Relaxed structures from a DFT study of CF3 adsorbed on bare TiN(100)

They can include metastable forms and reference structures, such as a clean host or a free molecule. Learned potentials proposed many of the starting structures, and made any amorphous part.

A slab (CF3N52Ti52), relaxed in rev-vdW-DF2 with the first 52 atoms held:
108
Lattice="10.7851 0 0 0 10.7851 0 0 0 23.0322" pbc="T T F"
N 0 0 5.007
Ti 2.074 0.415 5.007
N 4.148 0.829 5.007
Ti 6.222 1.245 5.007
N 8.297 1.659 5.007
Ti 10.37 2.074 5.007
N 1.659 2.489 5.007
Ti 3.733 2.904 5.007
N 5.807 3.319 5.007
Ti 7.881 3.733 5.007
N 9.955 4.148 5.007
Ti 1.245 4.563 5.007
N 3.319 4.978 5.007
Ti 5.393 5.393 5.007
N 7.466 5.807 5.007
Ti 9.54 6.222 5.007
N 0.829 6.637 5.007
Ti 2.904 7.052 5.007
N 4.978 7.466 5.007
Ti 7.052 7.881 5.007
N 9.126 8.297 5.007
Ti 0.415 8.711 5.007
N 2.489 9.126 5.007
Ti 4.563 9.54 5.007
N 6.637 9.955 5.007
Ti 8.711 10.37 5.007
Ti 0 0 7.122
N 2.074 0.415 7.122
Ti 4.148 0.829 7.122
N 6.222 1.245 7.122
Ti 8.297 1.659 7.122
N 10.37 2.074 7.122
Ti 1.659 2.489 7.122
N 3.733 2.904 7.122
Ti 5.807 3.319 7.122
N 7.881 3.733 7.122
Ti 9.955 4.148 7.122
N 1.245 4.563 7.122
Ti 3.319 4.978 7.122
N 5.393 5.393 7.122
Ti 7.466 5.807 7.122
N 9.54 6.222 7.122
Ti 0.829 6.637 7.122
N 2.904 7.052 7.122
Ti 4.978 7.466 7.122
N 7.052 7.881 7.122
Ti 9.126 8.297 7.122
N 0.415 8.711 7.122
Ti 2.489 9.126 7.122
N 4.563 9.54 7.122
Ti 6.637 9.955 7.122
N 8.711 10.37 7.122
Ti 2.076 0.42 9.23
Ti 6.221 1.237 9.228
Ti 10.372 2.076 9.232
Ti 3.731 2.919 9.238
Ti 7.881 3.731 9.231
Ti 1.257 4.566 9.239
Ti 5.383 5.411 9.23
Ti 9.538 6.221 9.225
Ti 2.925 7.049 9.23
Ti 7.03 7.877 9.239
Ti 0.417 8.713 9.23
Ti 4.566 9.518 9.238
Ti 8.709 10.369 9.232
N 0 0.001 9.252
N 4.149 0.828 9.254
N 8.295 1.658 9.252
N 1.662 2.492 9.256
N 5.807 3.32 9.253
N 9.959 4.15 9.252
N 3.32 4.98 9.269
N 7.465 5.807 9.254
N 0.833 6.639 9.252
N 4.977 7.465 9.252
N 9.121 8.294 9.253
N 2.49 9.127 9.255
N 6.635 9.951 9.259
Ti 0 0 11.245
Ti 4.149 0.831 11.245
Ti 8.294 1.659 11.245
Ti 5.809 3.314 11.241
Ti 9.959 4.151 11.245
Ti 7.472 5.805 11.246
Ti 0.825 6.64 11.24
Ti 9.125 8.294 11.244
Ti 2.487 9.132 11.247
Ti 1.665 2.494 11.251
Ti 3.323 4.986 11.322
N 5.418 5.372 11.313
N 2.875 7.068 11.313
Ti 6.632 9.948 11.254
N 2.073 0.42 11.391
N 6.224 1.24 11.391
N 10.37 2.075 11.393
N 3.74 2.903 11.397
N 7.884 3.73 11.391
N 1.242 4.568 11.396
N 9.541 6.222 11.39
Ti 4.969 7.453 11.379
N 7.055 7.878 11.396
N 0.412 8.714 11.391
N 4.557 9.543 11.396
N 8.711 10.369 11.393
F 3.706 5.559 13.482
C 4.555 6.833 13.53
F 5.584 6.421 14.326
F 3.779 7.625 14.326

A slab (CF3N52Ti52), relaxed in vdW-DF2 with the first 52 atoms held:
108
Lattice="11.0371 0 0 0 11.0371 0 0 0 23.5704" pbc="T T F"
N 0 0 5.124
Ti 2.122 0.424 5.124
N 4.245 0.849 5.124
Ti 6.367 1.274 5.124
N 8.491 1.698 5.124
Ti 10.613 2.122 5.124
N 1.698 2.547 5.124
Ti 3.821 2.972 5.124
N 5.943 3.396 5.124
Ti 8.065 3.821 5.124
N 10.188 4.245 5.124
Ti 1.274 4.67 5.124
N 3.396 5.094 5.124
Ti 5.519 5.519 5.124
N 7.641 5.943 5.124
Ti 9.763 6.367 5.124
N 0.849 6.792 5.124
Ti 2.972 7.217 5.124
N 5.094 7.641 5.124
Ti 7.217 8.065 5.124
N 9.339 8.491 5.124
Ti 0.424 8.915 5.124
N 2.547 9.339 5.124
Ti 4.67 9.763 5.124
N 6.792 10.188 5.124
Ti 8.915 10.613 5.124
Ti 0 0 7.288
N 2.122 0.424 7.288
Ti 4.245 0.849 7.288
N 6.367 1.274 7.288
Ti 8.491 1.698 7.288
N 10.613 2.122 7.288
Ti 1.698 2.547 7.288
N 3.821 2.972 7.288
Ti 5.943 3.396 7.288
N 8.065 3.821 7.288
Ti 10.188 4.245 7.288
N 1.274 4.67 7.288
Ti 3.396 5.094 7.288
N 5.519 5.519 7.288
Ti 7.641 5.943 7.288
N 9.763 6.367 7.288
Ti 0.849 6.792 7.288
N 2.972 7.217 7.288
Ti 5.094 7.641 7.288
N 7.217 8.065 7.288
Ti 9.339 8.491 7.288
N 0.424 8.915 7.288
Ti 2.547 9.339 7.288
N 4.67 9.763 7.288
Ti 6.792 10.188 7.288
N 8.915 10.613 7.288
Ti 2.123 0.434 9.445
Ti 6.365 1.262 9.445
Ti 10.611 2.124 9.449
Ti 3.815 3.019 9.446
Ti 8.057 3.818 9.444
Ti 1.311 4.678 9.448
Ti 9.764 6.365 9.441
Ti 0.432 8.917 9.444
N 0 0 9.476
N 4.244 0.85 9.481
N 8.486 1.697 9.477
N 1.701 2.551 9.477
N 5.94 3.401 9.481
N 10.194 4.247 9.48
N 3.399 5.099 9.506
Ti 5.48 5.55 9.475
N 7.634 5.939 9.486
N 0.855 6.795 9.481
Ti 3.012 7.19 9.475
N 5.094 7.639 9.461
Ti 7.183 8.053 9.468
N 9.336 8.486 9.479
N 2.549 9.334 9.486
Ti 4.671 9.719 9.462
N 6.789 10.182 9.485
Ti 8.914 10.611 9.451
Ti 11.032 0.001 11.512
Ti 4.247 0.837 11.504
Ti 8.486 1.701 11.513
Ti 1.705 2.552 11.51
Ti 5.937 3.396 11.511
Ti 10.181 4.242 11.507
Ti 7.658 5.938 11.517
Ti 0.853 6.79 11.511
Ti 9.342 8.482 11.51
Ti 2.533 9.354 11.517
Ti 6.8 10.196 11.521
N 2.12 0.429 11.643
N 6.366 1.27 11.647
N 10.611 2.124 11.644
N 3.823 2.967 11.61
N 8.071 3.815 11.643
N 1.266 4.667 11.612
N 5.54 5.49 11.61
N 9.766 6.364 11.645
N 2.936 7.224 11.611
N 7.25 8.059 11.623
N 0.421 8.92 11.642
N 4.651 9.792 11.623
N 8.915 10.612 11.649
Ti 5.097 7.65 11.724
Ti 3.391 5.089 11.886
F 3.349 5.021 13.731
C 5.064 7.607 13.852
F 5.937 6.964 14.671
F 4.118 8.148 14.663
